Relaxed structures: Fm-3m NaF(100) on F-43m BeSe(100)

5 cells of NaF(100) on 4 of BeSe(100), with [031] along [01-1]; the film is strained by +1.4% and +1.4% in the plane and −0.3% along its normal. The learned potential PET-MAD placed the film on the substrate, for up to three pairs of terminations. DFT then relaxed up to 6 Å on each side of the interface, with the rest of the substrate held and the rest of the film rigid, and the same atoms of each slab alone.

The interface (28 Be, 40 F, 40 Na and 28 Se atoms), relaxed in r2SCAN+rVV10:
136
Lattice="0 7.291 0 -7.291 0 0 0 0 48" pbc="T T F"
Se -1.823 0.169 6.833
Be -5.456 1.825 6.758
Se -1.821 3.479 6.833
Se -5.468 3.814 6.833
Be -1.81 5.47 6.758
Se -5.467 7.125 6.833
Be -7.29 0 8.169
Be -3.644 3.646 8.169
Be 0.001 3.641 8.172
Be -3.645 7.287 8.172
Se -7.284 1.82 9.478
Se -3.651 1.821 9.475
Se -3.639 5.465 9.478
Se -0.005 5.467 9.475
Be -5.468 1.823 10.764
Be -1.823 1.823 10.754
Be -5.468 5.469 10.754
Be -1.822 5.468 10.764
Se -5.468 0 12.038
Se -1.823 0 12.038
Se -5.468 3.646 12.038
Se -1.823 3.646 12.038
Be -3.646 0 13.327
Be 0 0 13.327
Be -3.646 3.646 13.327
Be 0 3.646 13.327
Se -3.646 1.823 14.616
Se 0 1.823 14.616
Se -3.646 5.468 14.616
Se 0 5.468 14.616
Be -5.468 1.823 15.905
Be -1.823 1.823 15.905
Be -5.468 5.468 15.905
Be -1.823 5.468 15.905
Se -5.468 0 17.194
Se -1.823 0 17.194
Se -5.468 3.646 17.194
Se -1.823 3.646 17.194
Be -7.282 3.654 18.484
Be -3.649 3.653 18.48
Be -7.287 7.283 18.48
Be -3.655 7.283 18.483
Se -7.274 1.821 19.747
Se -3.662 1.825 19.747
Se -7.272 5.473 19.788
Se -3.664 5.464 19.787
Be -1.822 1.823 20.994
Be -1.823 5.471 21.036
Be -5.469 1.822 21.073
Be -5.467 5.468 21.129
Se -1.666 0.014 22.313
Se -1.981 3.636 22.309
Se -5.446 0.033 22.452
Se -5.491 3.611 22.452
Be -3.505 0.554 23.154
Be -0.143 3.105 23.157
F -3.39 1.047 24.626
F -0.264 2.626 24.633
Na -2.701 3.45 25.048
Na -0.965 0.238 25.056
Na -5.471 1.841 25.11
Na -6.862 4.917 25.253
Na -4.092 6.063 25.261
F -1.832 5.487 25.409
F -4.803 3.983 25.538
F -6.152 6.998 25.54
F -1.136 0.451 27.496
F -2.527 3.237 27.495
Na -3.31 1.11 27.595
F -5.475 1.844 27.577
Na -0.351 2.58 27.591
F -6.954 4.737 27.607
Na -1.831 5.489 27.582
F -3.998 6.244 27.608
Na -4.738 4.03 27.661
Na -6.216 6.95 27.662
Na -1.113 0.39 29.851
F -3.29 1.123 29.864
Na -5.477 1.845 29.875
F -0.372 2.567 29.862
Na -2.549 3.3 29.85
F -4.736 4.031 29.89
Na -6.938 4.756 29.88
F -1.831 5.491 29.86
Na -4.015 6.225 29.88
F -6.217 6.95 29.89
F -1.102 0.387 32.15
Na -3.289 1.116 32.15
F -5.477 1.845 32.15
Na -0.373 2.575 32.15
F -2.56 3.304 32.15
Na -4.747 4.033 32.15
F -6.935 4.762 32.15
Na -1.831 5.491 32.15
F -4.018 6.22 32.15
Na -6.206 6.949 32.15
Na -1.102 0.387 34.417
F -3.289 1.116 34.417
Na -5.477 1.845 34.417
F -0.373 2.575 34.417
Na -2.56 3.304 34.417
F -4.747 4.033 34.417
Na -6.935 4.762 34.417
F -1.831 5.491 34.417
Na -4.018 6.22 34.417
F -6.206 6.949 34.417
F -1.102 0.387 36.684
Na -3.289 1.116 36.684
F -5.477 1.845 36.684
Na -0.373 2.575 36.684
F -2.56 3.304 36.684
Na -4.747 4.033 36.684
F -6.935 4.762 36.684
Na -1.831 5.491 36.684
F -4.018 6.22 36.684
Na -6.206 6.949 36.684
Na -1.096 0.391 38.967
F -3.283 1.12 38.963
Na -5.47 1.849 38.967
F -0.367 2.579 38.963
Na -2.554 3.307 38.967
F -4.741 4.037 38.963
Na -6.928 4.766 38.967
F -1.825 5.495 38.963
Na -4.012 6.224 38.967
F -6.2 6.953 38.963
Na -3.289 1.115 41.232
Na -0.372 2.574 41.232
Na -4.747 4.032 41.232
Na -1.831 5.49 41.232
Na -6.205 6.948 41.232
F -1.101 0.387 41.265
F -5.476 1.846 41.265
F -2.559 3.304 41.265
F -6.934 4.762 41.265
F -4.018 6.22 41.265

The strained slab of Fm-3m NaF(100) alone (40 F and 40 Na atoms), relaxed in r2SCAN+rVV10:
80
Lattice="0 7.291 0 -7.291 0 0 0 0 30.24" pbc="T T F"
F -3.286 1.12 7.147
F -0.369 2.58 7.146
F -4.744 4.037 7.147
F -1.828 5.495 7.148
F -6.203 6.954 7.146
Na -1.1 0.392 7.164
Na -5.473 1.85 7.161
Na -2.555 3.307 7.165
Na -6.931 4.768 7.164
Na -4.015 6.222 7.164
F -1.099 0.393 9.436
Na -3.286 1.121 9.432
F -5.473 1.851 9.436
Na -0.37 2.579 9.431
F -2.557 3.308 9.436
Na -4.744 4.036 9.433
F -6.931 4.767 9.436
Na -1.828 5.495 9.433
F -4.016 6.225 9.436
Na -6.203 6.955 9.433
Na -1.099 0.393 11.715
F -3.286 1.122 11.715
Na -5.473 1.851 11.715
F -0.369 2.581 11.715
Na -2.556 3.31 11.715
F -4.744 4.038 11.715
Na -6.931 4.768 11.716
F -1.827 5.497 11.715
Na -4.015 6.226 11.716
F -6.202 6.955 11.715
F -1.098 0.394 13.994
Na -3.285 1.123 13.994
F -5.472 1.852 13.994
Na -0.369 2.581 13.994
F -2.556 3.31 13.994
Na -4.743 4.039 13.994
F -6.931 4.768 13.994
Na -1.827 5.497 13.994
F -4.014 6.226 13.994
Na -6.202 6.955 13.994
Na -1.098 0.394 16.261
F -3.285 1.123 16.261
Na -5.472 1.852 16.261
F -0.369 2.581 16.261
Na -2.556 3.31 16.261
F -4.743 4.039 16.261
Na -6.931 4.768 16.261
F -1.827 5.497 16.261
Na -4.014 6.226 16.261
F -6.202 6.955 16.261
F -1.098 0.394 18.528
Na -3.285 1.123 18.528
F -5.472 1.852 18.528
Na -0.369 2.581 18.528
F -2.556 3.31 18.528
Na -4.743 4.039 18.528
F -6.931 4.768 18.528
Na -1.827 5.497 18.528
F -4.014 6.226 18.528
Na -6.202 6.955 18.528
Na -1.092 0.397 20.811
F -3.279 1.127 20.807
Na -5.466 1.855 20.811
F -0.363 2.585 20.807
Na -2.55 3.314 20.811
F -4.737 4.043 20.807
Na -6.924 4.772 20.811
F -1.821 5.501 20.807
Na -4.008 6.23 20.811
F -6.196 6.96 20.807
F -1.097 0.394 23.109
Na -3.285 1.122 23.076
F -5.472 1.852 23.109
Na -0.368 2.58 23.076
F -2.555 3.31 23.109
Na -4.743 4.038 23.076
F -6.93 4.768 23.109
Na -1.826 5.496 23.076
F -4.013 6.227 23.109
Na -6.201 6.954 23.076

The interface (28 Be, 40 F, 40 Na and 28 Se atoms), relaxed in r2SCAN+rVV10:
136
Lattice="0 7.291 0 -7.291 0 0 0 0 50.4" pbc="T T F"
Se -5.472 -0.001 6.627
Se -1.826 3.645 6.627
Be -3.177 3.644 8.175
Be -0.479 3.645 8.177
Be -6.823 7.29 8.175
Be -4.125 7.29 8.177
Se -3.649 1.822 9.333
Se 0 1.821 9.332
Se -3.645 5.466 9.332
Se -0.004 5.468 9.333
Be -5.47 1.847 10.633
Be -1.824 1.795 10.628
Be -5.47 5.441 10.628
Be -1.825 5.493 10.633
Se -1.822 0 11.922
Se -5.468 3.645 11.922
Se -1.822 3.642 11.9
Se -5.468 7.287 11.9
Be -3.646 0 13.19
Be 0 0 13.19
Be -3.646 3.646 13.19
Be 0 3.646 13.19
Se -3.646 1.823 14.479
Se 0 1.823 14.479
Se -3.646 5.468 14.479
Se 0 5.468 14.479
Be -5.468 1.823 15.768
Be -1.823 1.823 15.768
Be -5.468 5.468 15.768
Be -1.823 5.468 15.768
Se -5.468 0 17.057
Se -1.823 0 17.057
Se -5.468 3.646 17.057
Se -1.823 3.646 17.057
Be -3.646 0 18.346
Be 0 0 18.346
Be -3.646 3.646 18.346
Be 0 3.646 18.346
Se -3.646 1.823 19.622
Se 0 1.823 19.64
Se -3.646 5.468 19.643
Se -0.001 5.468 19.622
Be -5.444 1.822 20.913
Be -1.848 1.822 20.913
Be -5.495 5.467 20.915
Be -1.796 5.468 20.915
Se -5.458 0 22.22
Se -1.81 0.001 22.221
Se -5.483 3.643 22.22
Se -1.834 3.644 22.221
Be -7.274 0.463 23.395
Be -0.018 3.18 23.396
Be -3.664 4.107 23.388
Be -3.63 6.826 23.388
Se -7.29 1.822 24.934
Se -3.648 5.466 24.92
F -6.537 0.306 27.832
Na -1.435 1.053 27.827
F -3.62 1.778 27.791
Na -5.805 2.502 27.826
F -0.703 3.25 27.836
Na -2.887 3.969 27.839
F -5.083 4.684 27.847
F -2.155 6.161 27.848
Na -4.353 6.877 27.84
Na -7.264 5.423 27.857
Na -6.539 0.318 30.106
F -1.434 1.051 30.106
Na -3.619 1.776 30.094
F -5.805 2.501 30.106
Na -0.7 3.235 30.108
F -2.89 3.961 30.11
Na -5.077 4.69 30.111
F -7.264 5.422 30.122
Na -2.161 6.152 30.111
F -4.349 6.882 30.11
F -6.536 0.318 32.389
Na -1.432 1.047 32.384
F -3.619 1.775 32.385
Na -5.805 2.503 32.384
F -0.701 3.233 32.389
Na -2.889 3.961 32.385
F -5.076 4.691 32.39
Na -7.264 5.42 32.389
F -2.162 6.15 32.39
Na -4.349 6.88 32.385
Na -6.535 0.316 34.665
F -1.431 1.046 34.665
Na -3.619 1.775 34.665
F -5.806 2.504 34.665
Na -0.702 3.233 34.665
F -2.89 3.962 34.665
Na -5.077 4.691 34.665
F -7.264 5.42 34.665
Na -2.16 6.149 34.665
F -4.348 6.878 34.665
F -6.535 0.316 36.932
Na -1.431 1.046 36.932
F -3.619 1.775 36.932
Na -5.806 2.504 36.932
F -0.702 3.233 36.932
Na -2.89 3.962 36.932
F -5.077 4.691 36.932
Na -7.264 5.42 36.932
F -2.16 6.149 36.932
Na -4.348 6.878 36.932
Na -6.535 0.316 39.199
F -1.431 1.046 39.199
Na -3.619 1.775 39.199
F -5.806 2.504 39.199
Na -0.702 3.233 39.199
F -2.89 3.962 39.199
Na -5.077 4.691 39.199
F -7.264 5.42 39.199
Na -2.16 6.149 39.199
F -4.348 6.878 39.199
F -6.529 0.321 41.477
Na -1.425 1.049 41.482
F -3.613 1.779 41.477
Na -5.8 2.507 41.482
F -0.696 3.237 41.477
Na -2.883 3.966 41.482
F -5.071 4.695 41.477
Na -7.258 5.424 41.482
F -2.155 6.153 41.477
Na -4.341 6.882 41.482
Na -6.535 0.316 43.747
Na -3.618 1.774 43.747
Na -0.702 3.232 43.747
Na -5.076 4.69 43.747
Na -2.16 6.148 43.747
F -1.431 1.046 43.78
F -5.805 2.504 43.78
F -2.889 3.962 43.78
F -7.263 5.42 43.78
F -4.347 6.879 43.78
